Relaxed structures: P-42m AgIn5Se8(001) on F-43m ZnSe(100)

2 cells of AgIn5Se8(001) on 4 of ZnSe(100), with [100] along [001]; the film is strained by −2.8% and −2.8% in the plane and +3.5% along its normal. The learned potential PET-MAD placed the film on the substrate, for up to three pairs of terminations. DFT then relaxed up to 6 Å on each side of the interface, with the rest of the substrate held and the rest of the film rigid, and the same atoms of each slab alone.

The interface (4 Ag, 20 In, 60 Se and 28 Zn atoms), relaxed in r2SCAN+rVV10:
112
Lattice="3.9914 3.9914 0 -7.9828 7.9828 0 0 0 56" pbc="T T F"
Zn 1.99 2.002 7.221
Zn -2.001 5.994 7.221
Se -0.246 1.996 7.345
Se -4.238 5.988 7.345
Se 0.238 5.988 7.34
Se -3.754 9.979 7.34
Zn -0.005 3.993 8.808
Zn 3.988 3.991 8.807
Zn -3.996 7.985 8.808
Zn -0.004 7.982 8.807
Se -2 4.002 10.236
Se 1.991 3.98 10.236
Se -5.991 7.994 10.236
Se -2.001 7.972 10.236
Zn -1.996 1.996 11.648
Zn 1.996 1.996 11.648
Zn -5.987 5.987 11.648
Zn -1.996 5.987 11.648
Se 0 1.996 13.059
Se -3.991 5.987 13.059
Se 0 5.987 13.059
Se -3.991 9.979 13.059
Zn 0 0 14.47
Zn -3.991 3.991 14.47
Zn 0 3.991 14.47
Zn -3.991 7.983 14.47
Se -1.996 3.991 15.881
Se 1.996 3.991 15.881
Se -5.987 7.983 15.881
Se -1.996 7.983 15.881
Zn -1.996 1.996 17.293
Zn 1.996 1.996 17.293
Zn -5.987 5.987 17.293
Zn -1.996 5.987 17.293
Se 0 1.996 18.704
Se -3.991 5.987 18.704
Se 0 5.987 18.704
Se -3.991 9.979 18.704
Zn -3.989 3.991 20.109
Zn 0.015 3.992 20.115
Zn -7.98 7.983 20.113
Zn -4.001 7.982 20.115
Se -1.991 3.971 21.519
Se 2.006 3.975 21.525
Se -5.991 7.999 21.525
Se -1.995 8.003 21.519
Zn -1.878 1.981 22.935
Zn -1.991 5.987 22.879
Zn -2.104 9.993 22.936
Zn -5.982 9.978 22.983
Se 0.028 5.943 24.266
Se -4.01 6.031 24.266
Se 0.029 1.776 24.436
Se -4.011 10.198 24.437
Zn 0.196 3.893 25.39
Zn -4.173 8.081 25.391
Ag -3.982 3.991 25.807
Se 2.198 3.993 27.014
Se -6.175 7.981 27.015
Se -1.767 3.994 27.196
Se -2.208 7.981 27.194
In -5.981 9.978 28.588
In 2.012 5.907 28.671
In -5.992 6.067 28.671
In -1.989 5.987 28.758
Se 0.046 1.784 30.379
Se -4.027 5.748 30.411
Se 0.048 6.225 30.412
Se -4.025 10.188 30.379
In 0.006 3.99 31.761
In -3.985 7.982 31.761
Se -2.22 3.989 33.114
Se 2.231 3.997 33.115
Se -6.211 7.98 33.114
Se -1.761 7.989 33.115
In -1.99 1.995 34.842
In -5.981 5.986 34.842
In -1.99 5.987 34.835
In -5.982 9.978 34.835
Se 0.007 2.219 36.401
Se 0.003 5.78 36.403
Se -3.985 6.21 36.401
Se -3.988 9.772 36.403
Ag -3.98 4 37.832
Ag -7.972 7.992 37.832
Se -1.765 3.994 39.249
Se 1.786 3.986 39.248
Se -5.756 7.986 39.249
Se -2.206 7.977 39.248
In -1.993 1.995 40.806
In -5.984 5.987 40.806
In -1.992 5.986 40.817
In -5.984 9.978 40.817
Se -0.001 1.776 42.537
Se -3.992 5.767 42.537
Se 0.009 6.205 42.537
Se -3.983 10.196 42.537
In 0.006 3.99 43.903
In -3.985 7.982 43.903
Se -2.208 4.028 45.245
Se 2.233 4.021 45.274
Se -6.212 7.949 45.276
Se -1.776 7.941 45.252
In -5.909 5.923 46.99
In -1.994 5.981 47.044
In 1.92 6.046 46.986
In -5.985 9.979 46.957
Se -0.002 2.441 48.538
Se -3.992 9.53 48.539
Se -3.989 5.958 48.594
Se 0.002 6.006 48.592
Ag 3.989 3.989 48.754

The strained slab of P-42m AgIn5Se8(001) alone (4 Ag, 20 In and 32 Se atoms), relaxed in r2SCAN+rVV10:
56
Lattice="3.9914 3.9914 0 -7.9828 7.9828 0 0 0 35.84" pbc="T T F"
Ag 0.003 7.976 6.997
Se -1.547 3.987 7.211
Se 2.015 3.988 7.156
Se -6.007 7.979 7.152
Se -2.439 7.978 7.21
In -5.988 9.974 8.701
In 2.057 5.907 8.761
In -1.99 5.985 8.791
In -6.048 6.062 8.757
Se 0.042 1.782 10.501
Se -4.021 5.76 10.47
Se 0.035 6.218 10.473
Se -4.03 10.191 10.496
In 0.003 3.993 11.85
In -3.988 7.984 11.85
Se -2.223 3.991 13.203
Se 2.227 3.999 13.204
Se -6.215 7.982 13.203
Se -1.764 7.991 13.204
In -1.993 1.997 14.931
In 1.998 1.998 14.924
In -5.984 5.988 14.931
In -1.994 5.989 14.924
Se 0.004 2.221 16.49
Se 0 5.783 16.492
Se -3.988 6.213 16.49
Se -3.992 9.774 16.492
Ag 0.008 0.011 17.921
Ag -3.984 4.003 17.921
Se -1.768 3.997 19.338
Se 1.783 3.988 19.337
Se -5.759 7.988 19.338
Se -2.209 7.979 19.337
In -1.996 1.997 20.895
In 1.996 1.997 20.906
In -5.988 5.989 20.895
In -1.995 5.988 20.906
Se -0.004 1.778 22.626
Se -3.995 5.77 22.626
Se 0.005 6.207 22.625
Se -3.986 10.198 22.625
In 0.003 3.993 23.992
In -3.988 7.984 23.992
Se -2.211 4.03 25.334
Se -1.779 7.944 25.341
Se 2.23 4.024 25.363
Se -6.215 7.951 25.365
In 1.994 1.998 27.046
In -5.912 5.925 27.079
In -1.998 5.984 27.133
In 1.917 6.048 27.074
Se -0.005 2.443 28.627
Se -3.995 9.532 28.628
Se -3.993 5.961 28.683
Se -0.002 6.008 28.681
Ag 3.985 3.992 28.843

The interface (4 Ag, 20 In, 60 Se and 28 Zn atoms), relaxed in r2SCAN+rVV10:
112
Lattice="3.9914 3.9914 0 -7.9828 7.9828 0 0 0 57.6" pbc="T T F"
Se -0.01 1.993 6.557
Se -4.001 5.985 6.557
Zn -0.003 0.492 8.283
Zn 0 3.499 8.28
Zn -3.995 4.484 8.283
Zn -3.992 7.491 8.28
Se -1.997 3.993 9.6
Se 1.991 3.994 9.603
Se -5.989 7.984 9.6
Se -2.001 7.985 9.603
Zn -1.974 5.989 11.03
Zn 1.976 5.99 11.032
Zn -5.965 9.981 11.03
Zn -2.016 9.982 11.032
Se 0 1.996 12.437
Se -3.991 5.987 12.437
Se 0 5.987 12.437
Se -3.991 9.979 12.437
Zn 0 0 13.848
Zn -3.991 3.991 13.848
Zn 0 3.991 13.848
Zn -3.991 7.983 13.848
Se -1.996 3.991 15.259
Se 1.996 3.991 15.259
Se -5.987 7.983 15.259
Se -1.996 7.983 15.259
Zn -1.996 1.996 16.67
Zn 1.996 1.996 16.67
Zn -5.987 5.987 16.67
Zn -1.996 5.987 16.67
Se 0 1.996 18.081
Se -3.991 5.987 18.081
Se 0 5.987 18.081
Se -3.991 9.979 18.081
Zn 0 0 19.493
Zn -3.991 3.991 19.493
Zn 0 3.991 19.493
Zn -3.991 7.983 19.493
Se -1.993 3.99 20.91
Se 1.997 3.998 20.891
Se -5.992 7.985 20.913
Se -1.998 7.987 20.886
Zn 1.988 2.025 22.305
Zn -1.996 6.014 22.304
Zn 1.993 5.966 22.317
Zn -1.997 9.954 22.311
Se -3.992 5.988 23.716
Se -0.001 6.003 23.727
Se -4.005 9.999 23.735
Se 0.001 2.034 23.751
Zn -7.488 8.035 25.042
Zn -4.466 7.998 25.031
Zn -3.5 3.996 25.073
Zn -0.535 4.04 25.084
Se -2.022 4.083 26.811
Se -5.978 7.713 26.752
Ag -6.026 9.661 28.683
Se -0.072 6.009 29.344
Se -0.43 2 29.406
Se -3.99 6.018 29.369
Se -3.657 9.994 29.451
In -0.105 4.071 30.935
In -0.055 7.998 30.902
In 3.921 4.014 31.006
In -4.008 7.933 30.987
Se 1.897 3.775 32.664
Se -2.079 4.219 32.684
Se -2.012 7.785 32.699
Se -6.026 8.241 32.684
In 1.938 6.005 34.047
In -2.054 9.997 34.047
Se 0.17 2.021 35.401
Se -3.821 6.012 35.401
Se -0.288 6.004 35.4
Se -4.28 9.995 35.4
In -0.059 4.01 37.128
In 3.932 4.011 37.121
In -4.05 8.001 37.128
In -0.059 8.002 37.121
Se -2.057 3.804 38.689
Se 1.938 4.234 38.687
Se -6.048 7.796 38.689
Se -2.053 8.225 38.687
Ag 1.942 2.024 40.118
Ag -2.049 6.016 40.118
Se -0.274 2.009 41.533
Se -4.266 6.001 41.533
Se 0.167 6.009 41.534
Se -3.825 10.001 41.534
In -0.062 4.01 43.092
In 3.931 4.01 43.103
In -4.053 8.002 43.092
In -0.061 8.001 43.103
Se 1.931 3.791 44.823
Se -2.052 4.228 44.822
Se -2.061 7.782 44.823
Se -6.043 8.22 44.822
In 1.938 6.005 46.189
In -2.054 9.997 46.189
Se 0.155 1.974 47.538
Se -4.268 10.034 47.531
Se -3.818 6.036 47.56
Se -0.289 5.973 47.561
In -0.062 8.002 49.242
In 0.014 3.946 49.276
In 3.929 4.005 49.329
In -4.131 8.061 49.271
Se -2.06 3.562 50.825
Se -2.062 8.447 50.823
Se 1.933 3.982 50.88
Se -6.05 8.021 50.878
Ag -2.063 6.005 51.04
